Relaxed point defects in As2Si2H7 (P-1)

Each is one defect in a periodic cell, named by the atoms that it adds and removes. Nearby atoms may have rearranged, and its site needn't be the most stable one. Unless it was free, the lattice is the bulk crystal's, which may come from another functional.

One Si vacancy (As16H56Si15), relaxed in r2SCAN:
87
Lattice="9.8382 -6.1672 -0.58 1.5949 1.7749 11.3837 8.8429 -18.4673 -1.0077" pbc="T T T"
H 17.683 -23.604 -0.472
H 15.186 -21.695 -0.466
As 13.063 -18.863 -0.384
H 10.601 -15.572 -0.378
H 12.832 -17.4 -0.038
H 10.247 -15.931 0.168
As 8.726 -12.903 0.188
H 5.915 -9.314 0.258
As 9.092 -6.621 0.311
H 8.289 -11.461 0.403
As 3.731 -6.493 0.439
H 11.417 -9.37 0.532
H 3.546 -5.022 0.78
Si 15.048 -21.374 0.978
As 14.972 -19.019 1.182
H 14.322 -15.867 1.588
H 16.225 -21.894 1.714
Si 5.733 -9.043 1.706
Si 10.971 -9.031 1.908
As 10.395 -12.708 1.994
As 5.638 -6.699 2.002
H 10.594 -14.211 2.081
H 9.647 -9.659 2.154
H 6.889 -9.584 2.457
H 4.968 -3.543 2.507
As 1.005 -0.509 2.641
H 11.959 -9.548 2.886
Si 13.725 -19.02 3.187
H 13.109 -17.683 3.367
H 13.19 -14.04 3.432
H 7.765 -13.829 3.554
Si 8.768 -12.746 3.713
H 8.077 -11.434 3.713
H 8.27 -7.739 3.759
Si 9.308 -6.682 3.859
H 8.652 -5.352 3.903
Si 4.394 -6.815 4.006
H 14.69 -19.26 4.292
H 3.767 -5.496 4.265
H 3.828 -1.596 4.251
H 15.323 -16.234 4.368
H 9.695 -16.052 4.737
H 9.466 -12.929 5.011
H 10.106 -9.944 5.085
H 5.371 -7.103 5.089
H 10.074 -6.882 5.118
H 5.882 -3.862 5.186
H 16.548 -21.495 5.525
H 11.263 -17.648 5.65
H 16.691 -17.754 5.657
Si 16.049 -16.416 5.652
Si 10.628 -16.325 5.863
H 11.671 -15.269 5.878
H 11.713 -11.541 5.928
H 12.144 -9.162 6.112
Si 11.096 -10.213 6.162
H 7.258 -9.202 6.342
H 7.29 -5.41 6.396
Si 6.652 -4.071 6.439
H 13.361 -13.474 6.699
H 17.993 -19.678 6.793
H 15.196 -19.543 7.12
As 19.181 -22.587 7.265
As 14.478 -16.379 7.417
H 4.003 -1.155 7.522
Si 14.389 -14.024 7.614
H 10.552 -13.435 7.743
H 8.598 -7.403 7.668
H 11.012 -7.271 7.853
H 5.867 -7.232 7.905
Si 9.278 -14.076 8.158
As 9.882 -10.266 8.188
As 5.127 -4.051 8.244
Si 9.786 -7.913 8.393
Si 5.039 -1.695 8.435
H 16.5 -17.952 8.886
H 14.008 -13.715 9.017
As 16.213 -16.485 9.177
H 12.091 -11.856 9.32
As 11.248 -16.664 9.406
H 9.05 -13.814 9.601
As 11.813 -10.418 9.729
H 7.137 -5.64 9.703
H 9.663 -7.585 9.837
H 4.671 -1.378 9.84
As 6.881 -4.166 9.983
H 2.545 0.324 10.089
